Relaxed structures from a DFT study of CpH adsorbed on Si/Ti-terminated Ti5Si3(0001)

They can include metastable forms and reference structures, such as a clean host or a free molecule. Learned potentials proposed many of the starting structures, and made any amorphous part.

A slab (C5H6Si36Ti54, net moment 0.8 μB), relaxed in rev-vdW-DF2 with the first 48 atoms held:
101
Lattice="12.894 0 0 -6.447 11.1665 0 0 0 25" pbc="T T F"
Si 6.447 0.807 6
Si 2.525 1.458 6
Si 10.369 1.458 6
Ti 0 1.858 6
Ti 4.838 2.793 6
Ti 8.056 2.793 6
Si 0 4.529 6
Si 3.922 5.18 6
Si 8.972 5.18 6
Ti 6.447 5.58 6
Ti -1.609 6.515 6
Ti 1.609 6.515 6
Si 6.447 8.251 6
Si -2.525 8.902 6
Si 2.525 8.902 6
Ti 0 9.303 6
Ti -4.838 10.237 6
Ti 4.838 10.237 6
Ti 4.298 0 7.276
Ti 8.596 0 7.276
Ti -2.149 3.722 7.276
Ti 2.149 3.722 7.276
Ti -4.298 7.444 7.276
Ti 4.298 7.444 7.276
Ti 1.609 0.929 8.552
Ti 11.285 0.929 8.552
Ti 6.447 1.864 8.552
Si 3.922 2.264 8.552
Si 8.972 2.264 8.552
Si 0 2.915 8.552
Ti 4.838 4.651 8.552
Ti 8.056 4.651 8.552
Ti 0 5.586 8.552
Si -2.525 5.987 8.552
Si 2.525 5.987 8.552
Si 6.447 6.637 8.552
Ti -1.609 8.373 8.552
Ti 1.609 8.373 8.552
Ti 6.447 9.308 8.552
Si -3.922 9.709 8.552
Si 3.922 9.709 8.552
Si 0 10.36 8.552
Ti 4.298 0 9.829
Ti 8.596 0 9.829
Ti -2.149 3.722 9.829
Ti 2.149 3.722 9.829
Ti -4.298 7.444 9.829
Ti 4.298 7.444 9.829
Ti 8.038 2.806 11.021
Si 6.446 0.777 11.11
Si 2.55 1.475 11.099
Si 10.327 1.48 11.126
Ti -0.012 1.842 11.086
Ti 4.864 2.813 11.082
Si -0.011 4.517 11.062
Si 9.002 5.194 11.095
Ti 6.445 5.508 11.059
Ti -1.589 6.543 11.09
Ti 1.57 6.538 11.072
Si 6.442 8.182 11.13
Si -2.564 8.926 11.098
Si 2.537 8.918 11.072
Ti -0.012 9.273 11.082
Ti -4.877 10.243 11.073
Ti 4.863 10.249 11.092
Si 3.878 5.206 11.154
Ti 4.302 0.005 12.549
Ti 2.064 3.743 12.507
Ti -2.11 3.765 12.535
Ti -4.276 7.424 12.543
Ti 4.226 7.479 12.527
Ti 2.128 11.121 12.535
Ti 1.551 0.892 13.424
Ti 6.47 2.025 13.436
Ti 7.988 4.588 13.444
Ti 11.301 0.909 13.48
Si 9.017 2.237 13.51
Ti -0.014 5.569 13.461
Si 6.399 6.679 13.522
Ti -1.635 8.394 13.473
Ti 1.591 8.38 13.456
Ti 6.437 9.327 13.47
Si 3.829 2.278 13.597
Si -0.012 2.864 13.733
Ti 4.83 4.636 13.664
Si -2.505 6.003 13.71
Si 2.482 5.994 13.665
Si -3.955 9.718 13.672
Si 3.942 9.731 13.719
Si -0.012 10.348 13.686
C 6.667 3.817 15.256
H 6.179 1.561 15.397
C 4.501 3.034 15.607
H 7.737 3.919 15.553
C 5.824 4.943 15.734
C 5.946 2.583 15.823
C 4.512 4.47 15.906
H 3.7 2.447 16.07
H 6.225 5.876 16.12
H 3.664 5.033 16.287
H 6.189 2.424 16.892

A slab (C5H6Si36Ti54, net moment 3 μB), relaxed in rev-vdW-DF2 with the first 48 atoms held:
101
Lattice="12.894 0 0 -6.447 11.1665 0 0 0 25" pbc="T T F"
Si 6.447 0.807 6
Si 2.525 1.458 6
Si 10.369 1.458 6
Ti 0 1.858 6
Ti 4.838 2.793 6
Ti 8.056 2.793 6
Si 0 4.529 6
Si 3.922 5.18 6
Si 8.972 5.18 6
Ti 6.447 5.58 6
Ti -1.609 6.515 6
Ti 1.609 6.515 6
Si 6.447 8.251 6
Si -2.525 8.902 6
Si 2.525 8.902 6
Ti 0 9.303 6
Ti -4.838 10.237 6
Ti 4.838 10.237 6
Ti 4.298 0 7.276
Ti 8.596 0 7.276
Ti -2.149 3.722 7.276
Ti 2.149 3.722 7.276
Ti -4.298 7.444 7.276
Ti 4.298 7.444 7.276
Ti 1.609 0.929 8.552
Ti 11.285 0.929 8.552
Ti 6.447 1.864 8.552
Si 3.922 2.264 8.552
Si 8.972 2.264 8.552
Si 0 2.915 8.552
Ti 4.838 4.651 8.552
Ti 8.056 4.651 8.552
Ti 0 5.586 8.552
Si -2.525 5.987 8.552
Si 2.525 5.987 8.552
Si 6.447 6.637 8.552
Ti -1.609 8.373 8.552
Ti 1.609 8.373 8.552
Ti 6.447 9.308 8.552
Si -3.922 9.709 8.552
Si 3.922 9.709 8.552
Si 0 10.36 8.552
Ti 4.298 0 9.829
Ti 8.596 0 9.829
Ti -2.149 3.722 9.829
Ti 2.149 3.722 9.829
Ti -4.298 7.444 9.829
Ti 4.298 7.444 9.829
Ti -4.881 10.263 11.031
Ti 4.873 10.26 11.03
Si 6.447 0.78 11.078
Si 2.559 1.48 11.127
Si 10.331 1.477 11.134
Ti 0.001 1.838 11.127
Ti 4.87 2.816 11.077
Ti 8.024 2.813 11.074
Si 0 4.515 11.084
Si 3.894 5.195 11.082
Si 8.984 5.197 11.067
Ti 6.44 5.552 11.088
Ti -1.601 6.545 11.081
Ti 1.6 6.544 11.077
Si 6.448 8.221 11.102
Si -2.576 8.936 11.127
Si 2.575 8.934 11.124
Ti 0 9.265 11.094
Ti 4.338 0.037 12.535
Ti 8.557 0.031 12.531
Ti 2.165 3.74 12.541
Ti 10.703 3.78 12.502
Ti 4.329 7.41 12.537
Ti 8.58 7.399 12.534
Ti 0.004 5.692 13.4
Ti 1.577 0.891 13.54
Ti 11.368 0.888 13.524
Ti 6.455 1.87 13.459
Ti 4.823 4.671 13.462
Ti 8.078 4.664 13.462
Ti -1.597 8.381 13.48
Ti 1.596 8.373 13.478
Ti 6.449 9.412 13.47
Si -3.89 9.691 13.518
Si 3.893 9.7 13.517
Si -0.037 3.001 13.624
Si 3.959 2.295 13.667
Si 8.969 2.287 13.655
Si -2.486 6.024 13.722
Si 2.502 6.015 13.699
Si 6.454 6.616 13.709
Si 0.002 10.332 13.715
C 6.459 11.076 15.227
H 10.758 0.75 15.394
C -0.394 2.223 15.534
H 6.342 10.024 15.587
C 1.25 0.565 15.755
C 11.822 0.871 15.775
C 1.033 1.927 15.844
H -0.859 3.081 16.034
H 2.152 0.034 16.055
H 1.752 2.683 16.154
H 11.65 0.703 16.854

A slab (C5H6Si36Ti54, net moment 1.8 μB), relaxed in rev-vdW-DF2 with the first 48 atoms held:
101
Lattice="12.894 0 0 -6.447 11.1665 0 0 0 25" pbc="T T F"
Si 6.447 0.807 6
Si 2.525 1.458 6
Si 10.369 1.458 6
Ti 0 1.858 6
Ti 4.838 2.793 6
Ti 8.056 2.793 6
Si 0 4.529 6
Si 3.922 5.18 6
Si 8.972 5.18 6
Ti 6.447 5.58 6
Ti -1.609 6.515 6
Ti 1.609 6.515 6
Si 6.447 8.251 6
Si -2.525 8.902 6
Si 2.525 8.902 6
Ti 0 9.303 6
Ti -4.838 10.237 6
Ti 4.838 10.237 6
Ti 4.298 0 7.276
Ti 8.596 0 7.276
Ti -2.149 3.722 7.276
Ti 2.149 3.722 7.276
Ti -4.298 7.444 7.276
Ti 4.298 7.444 7.276
Ti 1.609 0.929 8.552
Ti 11.285 0.929 8.552
Ti 6.447 1.864 8.552
Si 3.922 2.264 8.552
Si 8.972 2.264 8.552
Si 0 2.915 8.552
Ti 4.838 4.651 8.552
Ti 8.056 4.651 8.552
Ti 0 5.586 8.552
Si -2.525 5.987 8.552
Si 2.525 5.987 8.552
Si 6.447 6.637 8.552
Ti -1.609 8.373 8.552
Ti 1.609 8.373 8.552
Ti 6.447 9.308 8.552
Si -3.922 9.709 8.552
Si 3.922 9.709 8.552
Si 0 10.36 8.552
Ti 4.298 0 9.829
Ti 8.596 0 9.829
Ti -2.149 3.722 9.829
Ti 2.149 3.722 9.829
Ti -4.298 7.444 9.829
Ti 4.298 7.444 9.829
Ti -0.003 9.282 11.021
Si 6.449 0.76 11.127
Si 2.54 1.454 11.06
Si 10.348 1.461 11.072
Ti 0 1.814 11.073
Ti 4.857 2.791 11.087
Ti 8.034 2.809 11.091
Si 3.893 5.193 11.1
Si 9.033 5.21 11.13
Ti 6.461 5.543 11.076
Ti 1.578 6.528 11.081
Ti -1.546 6.551 11.058
Si 6.445 8.206 11.097
Si -2.554 8.921 11.095
Si 2.55 8.915 11.11
Ti -4.873 10.241 11.089
Ti 4.869 10.242 11.083
Si 0 4.479 11.152
Ti 4.242 0.014 12.535
Ti 8.646 0.003 12.534
Ti 2.171 3.635 12.507
Ti 10.753 3.643 12.526
Ti -4.295 7.472 12.543
Ti 4.292 7.445 12.55
Ti 4.895 4.62 13.425
Ti -1.522 8.347 13.441
Ti 1.457 8.312 13.437
Ti 1.631 0.924 13.46
Ti 11.285 0.911 13.457
Ti 6.456 1.889 13.479
Ti 8.044 4.632 13.47
Si -2.539 5.924 13.52
Ti 6.442 9.274 13.473
Si 0.001 10.413 13.51
Si 2.556 5.897 13.595
Si 3.973 2.28 13.734
Si 8.943 2.271 13.717
Si 0.014 2.872 13.668
Ti 0.015 5.586 13.663
Si 6.454 6.603 13.677
Si -3.945 9.716 13.706
Si 3.939 9.704 13.688
C -0.195 7.586 15.252
H 2.01 8.268 15.396
H -0.812 8.466 15.548
C 1.551 6.086 15.612
C -0.761 6.297 15.726
C 1.233 7.567 15.823
C 0.296 5.39 15.905
H 2.457 5.676 16.072
H -1.772 6.189 16.111
H 0.221 4.374 16.285
H 1.249 7.861 16.892

A slab (C5H6Si36Ti54, net moment 1.8 μB), relaxed in rev-vdW-DF2 with the first 48 atoms held:
101
Lattice="12.894 0 0 -6.447 11.1665 0 0 0 25" pbc="T T F"
Si 6.447 0.807 6
Si 2.525 1.458 6
Si 10.369 1.458 6
Ti 0 1.858 6
Ti 4.838 2.793 6
Ti 8.056 2.793 6
Si 0 4.529 6
Si 3.922 5.18 6
Si 8.972 5.18 6
Ti 6.447 5.58 6
Ti -1.609 6.515 6
Ti 1.609 6.515 6
Si 6.447 8.251 6
Si -2.525 8.902 6
Si 2.525 8.902 6
Ti 0 9.303 6
Ti -4.838 10.237 6
Ti 4.838 10.237 6
Ti 4.298 0 7.276
Ti 8.596 0 7.276
Ti -2.149 3.722 7.276
Ti 2.149 3.722 7.276
Ti -4.298 7.444 7.276
Ti 4.298 7.444 7.276
Ti 1.609 0.929 8.552
Ti 11.285 0.929 8.552
Ti 6.447 1.864 8.552
Si 3.922 2.264 8.552
Si 8.972 2.264 8.552
Si 0 2.915 8.552
Ti 4.838 4.651 8.552
Ti 8.056 4.651 8.552
Ti 0 5.586 8.552
Si -2.525 5.987 8.552
Si 2.525 5.987 8.552
Si 6.447 6.637 8.552
Ti -1.609 8.373 8.552
Ti 1.609 8.373 8.552
Ti 6.447 9.308 8.552
Si -3.922 9.709 8.552
Si 3.922 9.709 8.552
Si 0 10.36 8.552
Ti 4.298 0 9.829
Ti 8.596 0 9.829
Ti -2.149 3.722 9.829
Ti 2.149 3.722 9.829
Ti -4.298 7.444 9.829
Ti 4.298 7.444 9.829
Ti 0.006 1.832 11.01
Ti 4.877 10.255 11.014
Si 6.442 0.772 11.08
Si 2.558 1.476 11.124
Si 10.345 1.474 11.125
Ti 4.872 2.804 11.075
Ti 8.023 2.802 11.085
Si 0.004 4.474 11.146
Si 3.906 5.186 11.063
Si 8.986 5.186 11.062
Ti 6.448 5.537 11.07
Ti -1.583 6.518 11.091
Ti 1.586 6.529 11.082
Si 6.447 8.199 11.117
Si -2.56 8.92 11.101
Si 2.581 8.927 11.142
Ti 0.009 9.267 11.092
Ti -4.885 10.264 11.079
Ti 8.55 0.027 12.536
Ti 2.218 3.742 12.533
Ti 10.673 3.756 12.532
Ti 4.314 7.361 12.533
Ti 8.61 7.382 12.523
Ti -2.134 11.162 12.548
Si -0.006 3.023 13.429
Ti -1.591 8.361 13.448
Ti 11.47 0.822 13.493
Ti 1.508 0.948 13.505
Ti 6.457 1.833 13.465
Ti 4.844 4.637 13.451
Ti 8.085 4.638 13.462
Ti 0.011 5.644 13.477
Ti 1.582 8.347 13.473
Si 3.863 9.66 13.453
Ti 6.434 9.296 13.605
Si -3.934 9.672 13.591
Si 3.957 2.265 13.674
Si 8.971 2.257 13.693
Si -2.48 6.014 13.74
Si 2.499 6 13.726
Si 6.465 6.587 13.683
Si -0.003 10.311 13.72
C -0.079 0.706 15.35
H 2.197 0.959 15.408
C -5.032 10.018 15.547
C 5.585 10.615 15.468
C 6.498 9.507 15.712
C 1.327 0.354 15.826
H -0.509 1.6 15.825
H 4.598 10.608 15.936
H -4.234 9.471 16.06
H 6.234 8.612 16.273
H 1.438 0.577 16.904

A slab (C5H6Si36Ti54, net moment 3.1 μB), relaxed in rev-vdW-DF2 with the first 48 atoms held:
101
Lattice="12.894 0 0 -6.447 11.1665 0 0 0 25" pbc="T T F"
Si 6.447 0.807 6
Si 2.525 1.458 6
Si 10.369 1.458 6
Ti 0 1.858 6
Ti 4.838 2.793 6
Ti 8.056 2.793 6
Si 0 4.529 6
Si 3.922 5.18 6
Si 8.972 5.18 6
Ti 6.447 5.58 6
Ti -1.609 6.515 6
Ti 1.609 6.515 6
Si 6.447 8.251 6
Si -2.525 8.902 6
Si 2.525 8.902 6
Ti 0 9.303 6
Ti -4.838 10.237 6
Ti 4.838 10.237 6
Ti 4.298 0 7.276
Ti 8.596 0 7.276
Ti -2.149 3.722 7.276
Ti 2.149 3.722 7.276
Ti -4.298 7.444 7.276
Ti 4.298 7.444 7.276
Ti 1.609 0.929 8.552
Ti 11.285 0.929 8.552
Ti 6.447 1.864 8.552
Si 3.922 2.264 8.552
Si 8.972 2.264 8.552
Si 0 2.915 8.552
Ti 4.838 4.651 8.552
Ti 8.056 4.651 8.552
Ti 0 5.586 8.552
Si -2.525 5.987 8.552
Si 2.525 5.987 8.552
Si 6.447 6.637 8.552
Ti -1.609 8.373 8.552
Ti 1.609 8.373 8.552
Ti 6.447 9.308 8.552
Si -3.922 9.709 8.552
Si 3.922 9.709 8.552
Si 0 10.36 8.552
Ti 4.298 0 9.829
Ti 8.596 0 9.829
Ti -2.149 3.722 9.829
Ti 2.149 3.722 9.829
Ti -4.298 7.444 9.829
Ti 4.298 7.444 9.829
Ti 0 1.812 11.032
Ti -4.865 10.258 11.033
Ti 4.869 10.265 11.029
Si 6.443 0.785 11.071
Si 2.553 1.473 11.117
Ti 4.862 2.809 11.085
Ti 8.02 2.811 11.078
Si 0 4.474 11.124
Si 3.899 5.192 11.079
Si 8.99 5.192 11.077
Ti 6.444 5.542 11.082
Ti -1.583 6.529 11.087
Ti 1.583 6.527 11.085
Si 6.444 8.213 11.142
Si -2.567 8.927 11.124
Si 2.569 8.929 11.124
Ti -0.001 9.276 11.088
Si 10.334 1.477 11.15
Ti 4.341 0.038 12.533
Ti 8.536 0.028 12.528
Ti 2.196 3.73 12.533
Ti 10.693 3.746 12.534
Ti 4.302 7.392 12.531
Ti 8.593 7.387 12.536
Ti 1.493 0.861 13.49
Ti 6.435 1.851 13.466
Si -0.001 2.952 13.504
Ti 4.818 4.656 13.472
Ti 8.072 4.665 13.476
Ti -0.002 5.6 13.477
Ti -1.598 8.362 13.482
Ti 1.584 8.358 13.466
Si -3.877 9.693 13.516
Si 3.878 9.693 13.5
Ti 11.33 0.874 13.602
Ti 6.449 9.427 13.619
Si 3.932 2.272 13.7
Si 8.936 2.28 13.67
Si -2.488 6.006 13.72
Si 2.488 6.001 13.708
Si 6.444 6.602 13.681
Si -0.007 10.315 13.723
C 0.064 0.037 15.253
H 1.057 0.507 15.526
C 6.3 9.78 15.706
C 11.794 0.782 15.831
H 11.713 1.875 15.852
H 7.177 9.265 16.122
H 4.343 8.892 16.275
C 4.428 11.089 16.357
C 5.019 9.724 16.53
H 9.902 0.221 16.752
H 5.238 9.613 17.615
